Relaxed structures from a DFT study of the reaction O-H* + ZnEt2 → O-ZnEt* + C2H6 (first ligand exchange) on hydroxylated anatase TiO2(001), with 4.7 terminal OH per nm²

They can include metastable forms and reference structures, such as a clean host or a free molecule. Learned potentials proposed many of the starting structures, and made any amorphous part.

A slab (C2H16O78Ti36Zn), relaxed in r2SCAN+rVV10 with the first 63 atoms held:
133
Lattice="11.3252 0 0 0 11.3252 0 0 0 27.5" pbc="T T F"
H 8.209 0.358 6
H 1.219 0.565 6.51
H 5.074 3.08 6.616
O 7.602 0.597 6.709
H 11.316 2.146 6.725
O 0.296 0.587 6.818
O 3.492 0.589 6.821
H 3.692 1.567 6.768
H 7.426 2.144 6.76
O 11.254 3.138 6.788
O 4.137 3.077 6.883
O 7.269 3.125 6.881
O 0.017 5.879 7.621
O 3.733 5.895 7.627
O 7.56 5.909 7.598
O 11.28 9.149 7.622
O 3.805 9.166 7.598
O 7.571 9.197 7.658
Ti 11.31 4.165 8.206
Ti 3.755 10.856 8.22
Ti 7.536 10.867 8.233
Ti 3.772 4.221 8.28
Ti 7.527 4.213 8.252
Ti 11.322 10.812 8.269
Ti -0.001 7.499 8.414
Ti 3.772 7.538 8.405
Ti 7.549 7.511 8.417
O 5.666 11.151 8.643
O 1.909 3.917 8.657
O 9.411 4.004 8.693
O 9.453 11.131 8.65
O 5.644 4.198 8.778
O 5.663 7.532 8.775
O 9.434 7.519 8.785
O 1.884 7.566 8.78
O 1.871 10.9 8.752
O 3.765 3.738 10.233
O 7.541 3.722 10.218
O 11.323 3.737 10.187
O 7.551 11.246 10.197
O 11.315 11.25 10.237
O 3.781 11.277 10.204
O 3.774 7.502 10.328
O 7.546 7.479 10.333
O 11.324 7.494 10.337
Ti 1.874 3.714 10.639
Ti 9.431 3.734 10.633
Ti 5.655 11.305 10.639
Ti 9.438 11.298 10.65
Ti 5.659 3.75 10.664
Ti 1.887 7.501 10.727
Ti 5.658 7.518 10.728
Ti 9.437 7.509 10.728
Ti 1.89 11.271 10.658
O 1.876 1.839 11.058
O 5.665 1.846 11.059
O 9.434 1.844 11.06
O 1.883 5.615 11.093
O 5.657 5.631 11.125
O 9.435 5.617 11.103
O 1.894 9.389 11.119
O 5.66 9.404 11.093
O 9.427 9.398 11.096
O 5.657 11.286 12.604
O 9.428 11.293 12.632
O 1.875 3.724 12.67
O 5.654 3.724 12.693
O 9.441 3.723 12.683
O 1.882 7.514 12.665
O 5.663 7.516 12.699
O 9.425 7.507 12.689
O 1.89 11.296 12.66
Ti 1.882 9.417 13.039
Ti 5.665 9.409 13.033
Ti 9.422 9.41 13.032
Ti 5.678 1.827 13.083
Ti 1.883 1.868 13.099
Ti 9.418 1.852 13.104
Ti 1.874 5.619 13.089
Ti 5.666 5.587 13.124
Ti 9.433 5.591 13.125
O 3.771 9.41 13.435
O 7.543 9.421 13.433
O 11.32 9.394 13.427
O 0.005 1.806 13.54
O 3.762 1.836 13.535
O 7.549 1.855 13.512
O 3.772 5.622 13.526
O 11.321 5.601 13.536
O 7.539 5.619 13.578
O 5.659 1.389 14.969
O 1.889 6.072 14.974
O 1.882 9.396 14.992
O 9.432 9.413 14.978
O 5.656 9.453 14.984
O 9.432 1.597 15.059
O 1.889 1.749 15.117
O 5.623 5.77 15.118
O 9.454 5.836 15.078
Ti 3.773 9.418 15.35
Ti 11.316 9.394 15.343
Ti 7.544 9.389 15.37
Ti 0.003 1.415 15.496
Ti 3.794 1.412 15.481
Ti 7.534 1.351 15.522
Ti 0.011 6.088 15.508
Ti 3.76 6.093 15.468
Ti 7.552 6.035 15.556
O 7.525 7.741 16.137
O 3.812 7.767 16.118
O 0.008 11.074 16.101
O 3.721 11.072 16.138
O 11.293 7.781 16.152
O 7.573 10.99 16.208
O 7.307 2.426 16.874
O 4.171 2.541 16.882
H 3.793 3.484 16.909
H 7.647 3.991 16.932
O 3.345 4.926 16.853
O 0.316 5.012 16.889
O 11.179 2.501 16.995
H 0.128 4.032 16.979
O 7.602 4.985 16.977
H 2.396 4.948 17.087
H 10.41 2.364 17.562
Zn 5.867 2.681 18.103
H 4.136 4.812 19.529
H 5.809 5.294 19.746
C 5.485 3.141 19.942
C 5.043 4.6 20.097
H 4.707 2.463 20.302
H 6.377 2.944 20.543
H 4.836 4.842 21.144

A slab (C2H16O78Ti36Zn), relaxed in r2SCAN+rVV10 with the first 63 atoms held:
133
Lattice="11.3252 0 0 0 11.3252 0 0 0 27.5" pbc="T T F"
H 8.209 0.358 6
H 1.219 0.565 6.51
H 5.074 3.08 6.616
O 7.602 0.597 6.709
H 11.316 2.146 6.725
O 0.296 0.587 6.818
O 3.492 0.589 6.821
H 3.692 1.567 6.768
H 7.426 2.144 6.76
O 11.254 3.138 6.788
O 4.137 3.077 6.883
O 7.269 3.125 6.881
O 0.017 5.879 7.621
O 3.733 5.895 7.627
O 7.56 5.909 7.598
O 11.28 9.149 7.622
O 3.805 9.166 7.598
O 7.571 9.197 7.658
Ti 11.31 4.165 8.206
Ti 3.755 10.856 8.22
Ti 7.536 10.867 8.233
Ti 3.772 4.221 8.28
Ti 7.527 4.213 8.252
Ti 11.322 10.812 8.269
Ti -0.001 7.499 8.414
Ti 3.772 7.538 8.405
Ti 7.549 7.511 8.417
O 9.453 11.131 8.65
O 5.666 11.151 8.643
O 1.91 3.917 8.657
O 9.411 4.004 8.693
O 5.644 4.198 8.778
O 5.663 7.532 8.775
O 9.434 7.519 8.785
O 1.884 7.566 8.78
O 1.871 10.9 8.752
O 3.765 3.738 10.233
O 7.541 3.722 10.218
O 11.323 3.737 10.187
O 7.551 11.246 10.197
O 11.315 11.25 10.237
O 3.781 11.277 10.204
O 3.774 7.502 10.328
O 7.546 7.479 10.333
O 11.324 7.494 10.337
Ti 1.874 3.714 10.639
Ti 9.431 3.734 10.633
Ti 5.655 11.305 10.639
Ti 9.438 11.298 10.65
Ti 5.659 3.75 10.664
Ti 1.887 7.501 10.727
Ti 5.658 7.518 10.728
Ti 9.437 7.51 10.728
Ti 1.89 11.271 10.658
O 1.876 1.839 11.058
O 5.665 1.846 11.06
O 9.434 1.844 11.06
O 1.883 5.615 11.093
O 5.657 5.632 11.125
O 9.435 5.617 11.103
O 1.894 9.389 11.119
O 5.66 9.404 11.093
O 9.427 9.398 11.096
O 1.883 11.289 12.644
O 5.655 11.287 12.61
O 9.435 11.3 12.642
O 1.883 3.725 12.671
O 5.652 3.731 12.694
O 9.435 3.735 12.682
O 1.895 7.498 12.698
O 5.655 7.515 12.696
O 9.423 7.52 12.666
Ti 1.879 9.405 13.039
Ti 5.66 9.412 13.03
Ti 9.434 9.422 13.028
Ti 1.866 1.834 13.115
Ti 5.652 1.832 13.088
Ti 9.454 1.867 13.111
Ti 1.882 5.578 13.105
Ti 5.664 5.592 13.123
Ti 9.429 5.612 13.091
O 3.773 9.443 13.429
O 7.543 9.426 13.428
O 11.319 9.432 13.42
O 7.55 1.83 13.518
O 3.771 1.853 13.531
O 11.314 1.858 13.541
O 0.007 5.651 13.516
O 3.766 5.645 13.571
O 7.54 5.618 13.551
O 5.665 1.428 14.985
O 1.895 1.546 15.042
O 9.45 6.005 14.994
O 9.432 9.334 14.975
O 1.886 9.396 14.982
O 5.655 9.372 14.985
O 9.407 1.668 15.095
O 1.86 5.715 15.131
O 5.663 5.762 15.116
Ti 3.769 9.392 15.341
Ti 7.548 9.365 15.348
Ti 11.317 9.409 15.348
Ti 3.777 1.364 15.494
Ti 7.548 1.361 15.465
Ti 3.78 6.029 15.526
Ti 7.567 6.046 15.528
Ti 11.316 6.096 15.475
Ti 0.003 1.405 15.585
O 0.062 7.749 16.127
O 3.736 7.697 16.098
O 7.578 11.014 16.118
O 7.518 7.733 16.155
O 3.767 10.996 16.156
O 11.285 10.995 16.168
O 3.948 2.44 16.89
O 7.21 2.494 16.889
O 7.88 4.964 16.912
O 0.119 2.365 16.989
H 3.886 3.434 16.999
H 7.641 3.992 16.966
O 3.797 4.975 17.048
O 10.931 5.039 16.955
H 9.974 4.873 17.065
H 6.283 2.477 17.178
H 3.388 5.284 17.866
Zn 0.799 3.71 18.038
H 2.014 6.546 18.482
C 1.623 6.119 19.413
H 2.767 4.252 19.534
C 1.726 4.59 19.482
H 0.583 6.446 19.461
H 2.159 6.602 20.235
H 1.275 4.236 20.414

A slab (C2H16O78Ti36Zn), relaxed in r2SCAN+rVV10 with the first 63 atoms held:
133
Lattice="11.3252 0 0 0 11.3252 0 0 0 27.5" pbc="T T F"
H 8.209 0.358 6
H 1.219 0.565 6.51
H 5.074 3.08 6.616
O 7.602 0.597 6.709
H 11.316 2.146 6.725
O 0.296 0.587 6.818
O 3.492 0.589 6.821
H 3.692 1.567 6.768
H 7.426 2.144 6.76
O 11.254 3.138 6.788
O 4.137 3.077 6.883
O 7.269 3.125 6.881
O 0.017 5.879 7.621
O 3.733 5.895 7.627
O 7.56 5.909 7.598
O 11.28 9.149 7.622
O 3.805 9.166 7.598
O 7.571 9.197 7.658
Ti 11.31 4.165 8.206
Ti 3.755 10.856 8.22
Ti 7.536 10.867 8.233
Ti 3.772 4.221 8.28
Ti 7.527 4.213 8.252
Ti 11.322 10.812 8.269
Ti -0.001 7.499 8.414
Ti 3.772 7.538 8.405
Ti 7.549 7.511 8.417
O 9.453 11.131 8.65
O 5.666 11.151 8.643
O 1.91 3.917 8.657
O 9.411 4.004 8.693
O 5.644 4.198 8.778
O 5.663 7.532 8.775
O 9.434 7.519 8.785
O 1.884 7.566 8.78
O 1.871 10.9 8.752
O 3.765 3.738 10.233
O 7.541 3.722 10.218
O 11.323 3.737 10.187
O 7.551 11.246 10.197
O 11.315 11.25 10.237
O 3.781 11.277 10.204
O 3.774 7.502 10.328
O 7.546 7.479 10.333
O 11.324 7.494 10.337
Ti 1.874 3.714 10.639
Ti 9.431 3.734 10.633
Ti 5.655 11.305 10.639
Ti 9.438 11.298 10.65
Ti 5.659 3.75 10.664
Ti 1.887 7.501 10.727
Ti 5.658 7.518 10.728
Ti 9.437 7.51 10.728
Ti 1.89 11.271 10.658
O 1.876 1.839 11.058
O 5.665 1.846 11.06
O 9.434 1.844 11.06
O 1.883 5.615 11.093
O 5.657 5.632 11.125
O 9.435 5.617 11.103
O 1.894 9.389 11.119
O 5.66 9.404 11.093
O 9.427 9.398 11.096
O 5.649 11.301 12.63
O 9.429 11.28 12.605
O 1.871 3.727 12.672
O 5.67 3.732 12.693
O 9.429 3.722 12.68
O 1.888 7.511 12.669
O 5.649 7.522 12.693
O 9.434 7.504 12.698
O 1.896 11.294 12.656
Ti 1.89 9.416 13.042
Ti 5.647 9.422 13.034
Ti 9.43 9.4 13.03
Ti 9.426 1.826 13.074
Ti 1.892 1.863 13.101
Ti 5.661 1.852 13.112
Ti 1.899 5.616 13.1
Ti 5.641 5.605 13.124
Ti 9.431 5.571 13.112
O 3.769 9.419 13.441
O 7.544 9.438 13.426
O 11.321 9.418 13.433
O -0.001 1.825 13.502
O 7.55 1.846 13.521
O 3.772 5.589 13.534
O 3.769 1.844 13.556
O 7.551 5.648 13.559
O 11.306 5.616 13.551
O 9.446 1.39 14.959
O 1.878 6.051 14.989
O 1.879 9.373 14.994
O 5.658 9.42 14.982
O 9.433 9.421 14.982
O 5.683 1.611 15.056
O 1.851 1.69 15.08
O 9.434 5.715 15.137
O 5.653 5.857 15.092
Ti 7.542 9.418 15.343
Ti 11.321 9.396 15.349
Ti 3.77 9.428 15.375
Ti 3.78 1.448 15.538
Ti 7.568 1.385 15.497
Ti 11.317 1.382 15.451
Ti 0.006 6.063 15.496
Ti 3.758 6.115 15.537
Ti 7.55 6.058 15.511
O 7.554 7.735 16.09
O 11.274 7.737 16.132
O 0.034 11.042 16.126
O 3.748 11.07 16.148
O 3.79 7.808 16.193
O 7.532 11.025 16.165
O 10.937 2.581 16.813
O 3.806 2.526 16.924
O 7.865 2.485 16.856
O 0.381 5.002 16.946
O 3.5 5.081 16.929
H 3.74 3.523 16.952
H 7.675 3.464 16.968
H 0.104 4.029 16.953
O 7.409 4.987 17.024
H 9.991 2.581 17.055
H 6.631 5.115 17.58
Zn 2.077 5.393 18.153
H 10.983 6.883 19.37
H 10.822 5.207 19.863
C 1.549 5.948 19.925
C 0.039 6.133 20.066
H 2.077 6.879 20.151
H 1.92 5.21 20.642
H 11.094 6.454 21.076
